Relaxed structures from a DFT study of these cases:
- solid Ni(C8H16N3S2)2 (C8H16N3S2 has SMILES CCN(CC)C([S-])=NC(=S)N(C)C); molecular crystal, 2 formula units per primitive cell
- gaseous Ni(C8H16N3S2)2 (C8H16N3S2 has SMILES CCN(CC)C([S-])=NC(=S)N(C)C); 2 formula units per primitive cell

They can include metastable forms, forms that only their symmetry keeps from distorting, and reference structures, such as a clean host or a free molecule. Many lattices were held, and may come from another functional.

The crystal (Ni(C8H16N3S2)2), relaxed in rev-vdW-DF2 with the lattice free:
{"group": "P2_1/c", "cell": {"a": 8.163, "b": 17.159, "c": 8.288, "beta": 110.09}, "sites": [["C", "4e", 0.0216, 0.1713, 0.3718], ["C", "4e", 0.1192, 0.0807, 0.9107], ["C", "4e", 0.1238, 0.542, 0.8548], ["C", "4e", 0.1513, 0.2145, 0.3085], ["C", "4e", 0.18, 0.6094, 0.6141], ["C", "4e", 0.3051, 0.118, 0.1925], ["C", "4e", 0.4203, 0.7373, 0.0213], ["C", "4e", 0.4517, 0.1732, 0.4837], ["H", "4e", 0.025, 0.5048, 0.8777], ["H", "4e", 0.0369, 0.6219, 0.213], ["H", "4e", 0.0845, 0.7107, 0.1267], ["H", "4e", 0.0864, 0.1491, 0.5032], ["H", "4e", 0.0891, 0.2328, 0.1742], ["H", "4e", 0.1453, 0.6696, 0.5701], ["H", "4e", 0.1652, 0.5868, 0.9566], ["H", "4e", 0.1856, 0.5751, 0.5038], ["H", "4e", 0.2002, 0.2327, 0.8861], ["H", "4e", 0.2387, 0.5067, 0.8618], ["H", "4e", 0.3093, 0.608, 0.7144], ["H", "4e", 0.3106, 0.7401, 0.8983], ["H", "4e", 0.3678, 0.7252, 0.1246], ["H", "4e", 0.3966, 0.1846, 0.5859], ["H", "4e", 0.4829, 0.6161, 0.9887], ["H", "4e", 0.484, 0.705, 0.5436], ["N", "4e", 0.0531, 0.5772, 0.6849], ["N", "4e", 0.1519, 0.1109, 0.0665], ["N", "4e", 0.3051, 0.1669, 0.3219], ["Ni", "2b", 0.5, 0, 0], ["S", "4e", 0.2691, 0.0527, 0.8133], ["S", "4e", 0.4988, 0.5704, 0.2827]]}

A free molecule (16 C, 32 H, 6 N, 1 Ni and 4 S atoms), relaxed in rev-vdW-DF2:
59
pbc="F F F"
H -2.36 -1.241 -5.326
H -4.062 -0.716 -5.14
H -3.44 -2.122 -4.22
H -3.706 1.397 -2.482
H -4.328 1.111 -4.137
H -2.727 1.878 -3.887
H 2.36 1.241 5.326
H 4.062 0.716 5.14
H 3.44 2.122 4.22
H 3.706 -1.397 2.482
H 4.328 -1.111 4.137
H 2.727 -1.878 3.887
H 2.24 -4.589 -3.875
H 2.71 -3.272 -2.763
H 3.107 -4.966 -2.364
H -1.799 -5.751 -2.431
H -2.631 -5.465 -3.979
H -2.74 -4.254 -2.668
H -2.24 4.589 3.875
H -2.71 3.272 2.763
H -3.107 4.966 2.364
H 1.799 5.751 2.431
H 2.631 5.465 3.979
H 2.74 4.254 2.668
H 0.676 -5.493 -2.09
H 1.143 -4.152 -1.017
H -0.179 -4.979 -4.226
H -1.133 -3.489 -4.428
H -0.676 5.493 2.09
H -1.143 4.152 1.017
H 0.179 4.979 4.226
H 1.133 3.489 4.428
N -1.397 -1.813 -2.813
N 1.397 1.813 2.813
S -1.377 0.656 -1.524
S 1.377 -0.656 1.524
S 0.81 -1.652 -1.132
S -0.81 1.652 1.132
C -1.847 -0.57 -2.652
C 1.847 0.57 2.652
C -0.32 -2.354 -2.245
C 0.32 2.354 2.245
N -2.845 -0.218 -3.523
N 2.845 0.218 3.523
N -0.047 -3.633 -2.65
N 0.047 3.633 2.65
C -3.193 -1.126 -4.611
C -3.429 1.114 -3.508
C 3.193 1.126 4.611
C 3.429 -1.114 3.508
C 2.348 -4.308 -2.815
C -2.076 -4.977 -3.163
C -2.348 4.308 2.815
C 2.076 4.977 3.163
C 1.02 -4.445 -2.07
C -0.84 -4.264 -3.708
C -1.02 4.445 2.07
C 0.84 4.264 3.708
Ni 0 0 0

A free molecule (16 C, 32 H, 6 N, 1 Ni and 4 S atoms), relaxed in rev-vdW-DF2:
59
pbc="F F F"
H -3.194 0.046 -4.916
H -4.254 -1.034 -3.981
H -3.369 -1.669 -5.402
H -0.418 -2.524 -3.953
H -1.813 -3.003 -4.967
H -1.782 -3.399 -3.22
H 0.237 2.377 3.965
H 1.416 2.643 5.288
H 1.735 3.281 3.644
H 4.033 0.92 4.353
H 2.957 1.271 5.742
H 2.954 -0.35 4.978
H -4.67 4.124 1.058
H -5.59 3.133 -0.1
H -4.372 2.368 0.959
H -3.242 4.262 -3.704
H -4.242 3.346 -4.858
H -2.677 2.681 -4.305
H 5.794 -2.759 0.048
H 4.58 -1.965 -0.995
H 4.984 -3.686 -1.241
H 3.37 -4.367 3.401
H 4.251 -3.51 4.69
H 2.672 -2.891 4.122
H -3.732 4.436 -1.241
H -2.54 3.635 -0.189
H -5.17 3.093 -2.538
H -4.569 1.529 -3.14
H 3.968 -4.264 0.971
H 2.777 -3.433 -0.059
H 5.267 -2.971 2.457
H 4.54 -1.515 3.178
N -2.537 0.53 -2.539
N 2.48 -0.577 2.568
S -0.564 -1.222 -1.648
S 0.639 1.294 1.641
S -1.765 1.241 0.033
S 1.878 -1.075 -0.098
C -1.834 -0.596 -2.643
C 1.764 0.536 2.716
C -2.57 1.361 -1.499
C 2.618 -1.295 1.454
N -2.167 -1.367 -3.726
N 1.965 1.178 3.91
N -3.412 2.43 -1.653
N 3.512 -2.327 1.55
C -3.309 -0.983 -4.549
C -1.512 -2.641 -3.977
C 1.306 2.438 4.215
C 3.037 0.728 4.792
C -4.604 3.267 0.371
C -3.564 3.251 -3.996
C 4.839 -2.902 -0.481
C 3.609 -3.371 3.806
C -3.519 3.512 -0.677
C -4.265 2.54 -2.839
C 3.725 -3.304 0.485
C 4.315 -2.506 2.763
Ni 0.038 0.057 -0.024
